Relaxed surfaces of Ca10As2S7 (C2/m)

Miller indices refer to the conventional cell with roughly a = 13.5 Å, b = 4.1 Å, c = 34.3 Å, beta = 96.2°. A slab's termination, or an adsorbate's site, needn't be the most stable one. Unless it was free, the lattice is the bulk crystal's, which may come from another functional.

A (31-5) slab (16 As, 80 Ca and 56 S atoms), relaxed in r2SCAN:
152
Lattice="9.1036 0 0 -1.3861 36.1551 0 0 0 25.6005" pbc="T T F"
Ca 1.007 33.588 7.475
As 7.453 34.274 7.629
Ca 7.501 2.869 7.959
As 1.074 3.41 7.98
S 6.351 5.354 8.061
Ca 3.59 4.621 8.166
Ca 0.104 6.22 8.208
S 2.815 7.243 8.209
Ca 5.559 8.077 8.314
S 8.291 8.952 8.253
S 4.68 10.766 8.326
Ca 1.924 9.874 8.394
S 1.058 12.559 8.397
Ca 7.421 11.644 8.458
Ca 3.807 13.445 8.53
S 6.549 14.347 8.464
S 2.932 16.142 8.533
Ca 0.186 15.24 8.6
S -0.686 17.939 8.605
Ca 5.675 17.033 8.669
Ca 2.058 18.828 8.74
S 4.801 19.735 8.673
S 1.184 21.529 8.748
Ca 7.541 20.622 8.814
S 6.667 23.322 8.826
Ca 5.074 35.154 8.757
As 2.362 35.822 8.781
Ca 3.924 22.419 8.882
S 3.047 25.139 8.886
As 1.174 30.928 8.869
Ca 4.001 31.286 8.862
Ca 0.313 24.2 8.965
Ca 5.779 25.974 9.025
S -0.562 26.872 8.966
Ca 2.158 27.844 9.039
S 4.919 28.697 8.987
Ca 0.951 0.33 9.118
Ca 7.685 29.44 9.082
Ca 7.722 32.866 10.219
As 7.406 1.962 10.673
Ca 4.544 1.601 10.799
As 4.897 33.123 10.761
Ca 0.87 3.525 10.865
S 3.684 4.289 10.949
Ca 6.425 5.137 10.899
S 0.036 6.152 11.04
Ca 2.808 7.036 11.035
S 5.555 7.895 11.086
Ca 8.287 8.827 11.09
S 1.933 9.732 11.174
Ca 4.68 10.621 11.163
S 7.42 11.527 11.237
Ca 1.061 12.43 11.241
S 3.806 13.324 11.307
Ca 6.549 14.226 11.308
Ca 2.222 34.063 11.327
S 0.188 15.126 11.378
Ca 2.933 16.024 11.378
S 5.676 16.924 11.446
Ca 8.419 17.824 11.451
S 2.058 18.722 11.515
Ca 4.801 19.622 11.521
S 7.545 20.525 11.591
Ca 1.185 21.424 11.595
S 3.927 22.321 11.653
Ca 6.672 23.22 11.682
S 0.303 24.148 11.736
Ca 3.041 25.015 11.731
Ca 1.199 30.381 11.745
S 5.797 25.917 11.817
Ca -0.586 26.9 11.833
S 2.185 27.756 11.846
Ca 4.956 28.528 11.904
As 7.48 30.029 11.936
As -0.419 35.066 11.868
Ca 5.847 35.418 12.335
Ca 4.994 31.769 13.266
As 4.747 1.002 13.664
Ca 7.271 2.504 13.697
As 2.156 32.12 13.732
S 0.938 3.275 13.754
Ca 3.709 4.131 13.768
S 6.43 5.114 13.784
Ca 1.925 0.65 13.856
Ca 0.082 6.017 13.87
S 2.82 6.883 13.865
Ca 5.555 7.812 13.919
S 8.299 8.71 13.947
Ca 1.939 9.608 14.005
S 4.682 10.507 14.01
Ca 7.426 11.41 14.08
S 1.065 12.309 14.086
Ca 3.808 13.208 14.149
S 6.551 14.108 14.155
Ca 0.191 15.008 14.222
S 2.935 15.905 14.223
Ca 5.678 16.806 14.293
S 8.421 17.707 14.294
Ca -0.484 33.123 14.274
Ca 2.062 18.601 14.36
S 4.807 19.505 14.363
Ca 7.547 20.41 14.437
S 1.19 21.299 14.427
Ca 3.94 22.204 14.511
S 6.672 23.136 14.515
Ca 0.316 23.995 14.565
S 3.088 24.88 14.56
Ca 5.802 25.895 14.702
S -0.56 26.743 14.652
Ca 2.253 27.507 14.735
Ca 7.683 29.43 14.801
As 5.944 34.063 14.84
As 4.821 29.069 14.927
Ca 3.119 34.32 15.381
Ca 4.542 1.591 16.518
Ca 2.172 30.701 16.482
S 7.307 2.334 16.613
Ca 0.965 3.187 16.561
S 3.685 4.16 16.634
Ca 6.448 5.057 16.576
Ca 2.811 6.831 16.635
As 1.949 0.103 16.732
S 0.076 5.893 16.714
Ca 8.303 8.613 16.718
Ca 6.84 35.9 16.739
S 5.56 7.71 16.774
Ca 4.686 10.409 16.786
As -0.625 31.364 16.819
Ca 5.767 32.032 16.844
S 1.939 9.503 16.852
S 7.426 11.297 16.927
Ca 1.065 12.204 16.86
Ca 6.552 13.998 16.931
S 3.809 13.092 16.995
Ca 2.937 15.791 17
S 0.192 14.889 17.067
S 5.678 16.684 17.137
Ca 8.42 17.586 17.071
Ca 4.805 19.387 17.143
S 2.065 18.472 17.204
Ca 1.2 21.157 17.207
S 7.546 20.265 17.274
S 3.935 22.079 17.347
Ca 6.668 22.954 17.287
S 0.309 23.788 17.392
Ca 3.019 24.811 17.392
Ca -0.467 26.41 17.435
S 5.876 25.677 17.539
As 2.049 27.621 17.621
Ca 4.726 28.162 17.641
As 3.387 32.913 17.971
Ca 0.73 33.598 18.125

A (105) slab (16 As, 80 Ca and 56 S atoms), relaxed in r2SCAN with the first 74 atoms held:
152
Lattice="4.0775 0 0 0 79.3075 0 0 0 26.0541" pbc="T T F"
Ca 2.039 49.735 11.237
Ca 2.039 53.695 11.271
As 0 70.295 11.339
Ca 2.039 37.582 11.449
Ca 2.039 41.606 11.412
S 0 43.647 11.377
S 0 47.701 11.368
Ca 0 57.622 11.444
Ca 2.039 25.429 11.549
S 0 27.453 11.535
Ca 2.039 29.476 11.517
S 0 31.503 11.501
Ca 2.039 33.527 11.49
S 0 35.549 11.467
S 0 39.601 11.458
Ca 2.039 45.683 11.465
Ca 2.039 13.283 11.645
S 0 15.307 11.628
Ca 2.039 17.33 11.613
S 0 19.355 11.597
Ca 2.039 21.38 11.581
S 0 23.404 11.565
Ca 2.039 61.034 11.581
S 0 3.159 11.705
Ca 2.039 5.178 11.714
S 0 7.21 11.695
Ca 2.039 9.233 11.672
S 0 11.256 11.661
Ca 0 64.445 11.718
Ca 2.039 76.385 11.698
Ca 2.039 1.153 11.751
As 0 51.772 11.824
S 0 74.366 11.795
S 0 78.42 11.785
Ca 2.039 68.372 11.891
Ca 2.039 72.332 11.926
As 2.039 56.084 12.761
As 0 59.892 13.293
Ca 0 43.644 14.128
Ca 0 47.604 14.163
As 2.039 64.203 14.23
Ca 0 31.491 14.34
S 2.039 33.51 14.349
Ca 0 35.515 14.304
S 2.039 37.556 14.269
S 2.039 41.61 14.26
Ca 2.039 51.53 14.336
Ca 0 19.338 14.441
S 2.039 21.362 14.426
Ca 0 23.385 14.409
S 2.039 25.412 14.393
Ca 0 27.436 14.382
S 2.039 29.458 14.359
Ca 0 39.591 14.357
Ca 0 7.192 14.537
S 2.039 9.215 14.52
Ca 0 11.239 14.505
S 2.039 13.264 14.489
Ca 0 15.288 14.473
S 2.039 17.313 14.457
Ca 0 54.942 14.473
S 2.039 1.119 14.587
Ca 0 3.141 14.564
S 2.039 5.165 14.553
Ca 2.039 58.354 14.61
Ca 0 70.293 14.589
Ca 0 74.37 14.642
S 2.039 76.375 14.596
Ca 0 78.394 14.605
As 2.039 45.681 14.716
S 2.039 68.275 14.686
S 2.039 72.329 14.677
Ca 0 62.281 14.783
Ca 0 66.24 14.817
As 0 69.657 7.063
Ca 0 55.782 8.334
Ca 0 59.709 8.304
S 2.039 49.747 8.488
S 2.039 53.783 8.467
S 2.039 33.509 8.626
S 2.039 37.571 8.588
S 2.039 41.634 8.558
Ca 0 43.588 8.627
S 2.039 45.695 8.571
Ca 0 47.62 8.583
Ca 2.039 63.634 8.605
S 2.039 21.359 8.725
S 2.039 25.407 8.692
S 2.039 29.458 8.66
Ca 0 31.47 8.736
Ca 0 35.507 8.708
Ca 0 39.543 8.685
Ca 0 51.713 8.673
Ca 0 67.414 8.722
As 2.039 76.412 8.703
S 2.039 9.236 8.821
S 2.039 13.271 8.79
S 2.039 17.313 8.757
Ca 0 19.334 8.83
Ca 0 23.38 8.799
Ca 0 27.426 8.768
Ca 2.039 70.577 8.784
S 2.039 1.227 8.9
Ca 0 3.204 8.942
S 2.039 5.216 8.855
Ca 0 7.216 8.926
Ca 0 11.249 8.893
Ca 0 15.289 8.861
Ca 0 74.619 8.929
Ca 0 78.55 8.943
As 2.039 57.845 9.015
As 0 62.149 9.802
As 2.039 65.992 10.231
As 0 49.984 15.823
As 2.039 53.827 16.252
As 0 58.13 17.039
Ca 2.039 29.453 17.128
Ca 2.039 33.464 17.112
Ca 2.039 37.426 17.111
Ca 2.039 41.357 17.125
Ca 2.039 17.334 17.224
Ca 2.039 21.379 17.193
Ca 2.039 25.42 17.161
S 0 27.433 17.233
S 0 31.452 17.199
S 0 35.441 17.155
Ca 2.039 1.161 17.346
Ca 2.039 5.198 17.318
Ca 2.039 9.243 17.286
Ca 2.039 13.288 17.255
S 0 15.309 17.329
S 0 19.355 17.297
S 0 23.398 17.265
Ca 0 45.399 17.27
Ca 2.039 48.562 17.332
S 0 3.159 17.428
S 0 7.211 17.394
S 0 11.261 17.362
As 0 39.564 17.351
Ca 0 52.342 17.449
Ca 2.039 64.263 17.381
Ca 2.039 72.388 17.427
Ca 2.039 76.433 17.37
Ca 2.039 68.356 17.471
S 0 70.281 17.483
S 0 74.342 17.497
S 0 78.404 17.466
S 0 62.193 17.588
S 0 66.228 17.566
Ca 2.039 56.267 17.75
Ca 2.039 60.194 17.72
As 2.039 46.319 18.991

A (105) slab (16 As, 80 Ca and 56 S atoms), relaxed in r2SCAN with the first 74 atoms held:
152
Lattice="4.0775 0 0 0 79.3075 0 0 0 26.0541" pbc="T T F"
Ca 2.039 49.735 11.237
Ca 2.039 53.695 11.271
As 0 70.295 11.339
Ca 2.039 37.582 11.449
Ca 2.039 41.606 11.412
S 0 43.647 11.377
S 0 47.701 11.368
Ca 0 57.622 11.444
Ca 2.039 25.429 11.549
S 0 27.453 11.535
Ca 2.039 29.476 11.517
S 0 31.503 11.501
Ca 2.039 33.527 11.49
S 0 35.549 11.467
S 0 39.601 11.458
Ca 2.039 45.683 11.465
Ca 2.039 13.283 11.645
S 0 15.307 11.628
Ca 2.039 17.33 11.613
S 0 19.355 11.597
Ca 2.039 21.38 11.581
S 0 23.404 11.565
Ca 2.039 61.034 11.581
S 0 3.159 11.705
Ca 2.039 5.178 11.714
S 0 7.21 11.695
Ca 2.039 9.233 11.672
S 0 11.256 11.661
Ca 0 64.445 11.718
Ca 2.039 76.385 11.698
Ca 2.039 1.153 11.751
As 0 51.772 11.824
S 0 74.366 11.795
S 0 78.42 11.785
Ca 2.039 68.372 11.891
Ca 2.039 72.332 11.926
As 2.039 56.084 12.761
As 0 59.892 13.293
Ca 0 43.644 14.128
Ca 0 47.604 14.163
As 2.039 64.203 14.23
Ca 0 31.491 14.34
S 2.039 33.51 14.349
Ca 0 35.515 14.304
S 2.039 37.556 14.269
S 2.039 41.61 14.26
Ca 2.039 51.53 14.336
Ca 0 19.338 14.441
S 2.039 21.362 14.426
Ca 0 23.385 14.409
S 2.039 25.412 14.393
Ca 0 27.436 14.382
S 2.039 29.458 14.359
Ca 0 39.591 14.357
Ca 0 7.192 14.537
S 2.039 9.215 14.52
Ca 0 11.239 14.505
S 2.039 13.264 14.489
Ca 0 15.288 14.473
S 2.039 17.313 14.457
Ca 0 54.942 14.473
S 2.039 1.119 14.587
Ca 0 3.141 14.564
S 2.039 5.165 14.553
Ca 2.039 58.354 14.61
Ca 0 70.293 14.589
Ca 0 74.37 14.642
S 2.039 76.375 14.596
Ca 0 78.394 14.605
As 2.039 45.681 14.716
S 2.039 68.275 14.686
S 2.039 72.329 14.677
Ca 0 62.281 14.783
Ca 0 66.24 14.817
As 0 69.614 7.048
Ca 0 55.786 8.334
Ca 0 59.716 8.305
S 2.039 49.745 8.488
S 2.039 53.782 8.467
S 2.039 33.51 8.626
S 2.039 37.572 8.588
S 2.039 41.635 8.558
Ca 0 43.588 8.626
S 2.039 45.694 8.573
Ca 0 47.622 8.582
Ca 2.039 63.618 8.589
Ca 0 67.308 8.648
S 2.039 21.359 8.725
S 2.039 25.407 8.692
S 2.039 29.458 8.659
Ca 0 31.47 8.736
Ca 0 35.507 8.708
Ca 0 39.543 8.685
Ca 0 51.716 8.674
As 2.039 76.412 8.706
S 2.039 9.235 8.821
S 2.039 13.271 8.79
S 2.039 17.313 8.757
Ca 0 19.334 8.83
Ca 0 23.38 8.799
Ca 0 27.425 8.768
Ca 2.039 70.495 8.826
S 2.039 1.226 8.9
Ca 0 3.203 8.942
S 2.039 5.216 8.856
Ca 0 7.215 8.926
Ca 0 11.249 8.893
Ca 0 15.289 8.861
Ca 0 74.632 8.929
Ca 0 78.547 8.942
As 2.039 57.848 9.01
As 0 62.149 9.813
As 2.039 65.989 10.226
As 0 49.986 15.828
As 2.039 53.827 16.241
As 0 58.128 17.044
Ca 2.039 29.453 17.128
Ca 2.039 33.466 17.112
Ca 2.039 37.429 17.112
Ca 2.039 41.343 17.125
Ca 2.039 17.334 17.224
Ca 2.039 21.379 17.193
Ca 2.039 25.42 17.161
S 0 27.433 17.233
S 0 31.452 17.199
S 0 35.442 17.154
Ca 0 45.481 17.228
Ca 2.039 1.162 17.346
Ca 2.039 5.199 17.318
Ca 2.039 9.243 17.286
Ca 2.039 13.288 17.255
S 0 15.309 17.329
S 0 19.355 17.297
S 0 23.398 17.265
As 0 39.564 17.348
S 0 3.159 17.428
S 0 7.211 17.395
S 0 11.261 17.362
Ca 2.039 48.668 17.406
Ca 2.039 64.26 17.38
Ca 2.039 72.388 17.428
Ca 2.039 76.433 17.369
Ca 0 52.358 17.465
Ca 2.039 68.354 17.472
S 0 70.281 17.481
S 0 74.341 17.496
S 0 78.404 17.467
S 0 62.194 17.587
S 0 66.23 17.566
Ca 2.039 56.26 17.749
Ca 2.039 60.19 17.72
As 2.039 46.362 19.006

A (001) slab (4 As, 20 Ca and 14 S atoms), relaxed in r2SCAN with the first 27 atoms held:
38
Lattice="4.0775 0 0 -2.0388 6.7428 0 0 0 47.1902" pbc="T T F"
Ca 2.039 6.518 12.567
S 2.039 1.606 13.386
Ca 0 3.427 14.26
S 2.039 5.271 15.115
Ca 2.039 0.365 15.961
S 0 2.198 16.819
Ca 2.039 4.035 17.674
S 0 5.871 18.526
Ca 0 0.962 19.38
S 2.039 2.799 20.234
Ca 0 4.634 21.088
S 2.039 6.47 21.942
Ca 2.039 1.564 22.796
S 0 3.398 23.65
Ca 2.039 5.233 24.503
S 2.039 0.328 25.357
Ca 0 2.161 26.215
S 2.039 3.998 27.062
Ca 0 5.842 27.917
S 0 0.92 28.791
Ca 2.039 2.751 29.609
S 0 4.609 30.453
Ca 2.039 6.411 31.405
S 2.039 1.533 32.183
Ca 0 3.427 32.937
As 2.039 5.015 34.341
Ca 2.039 0.246 34.666
Ca 0 2.437 7.584
As 2.039 4.185 8.019
Ca 0 5.825 9.23
S 0 0.988 9.933
Ca 2.039 2.869 10.796
S 0 4.675 11.745
Ca 0 3.717 36.506
As 2.039 1.752 37.05
Ca 2.039 6.689 38.049
As 0 5.005 39.167
Ca 2.039 3.209 39.563
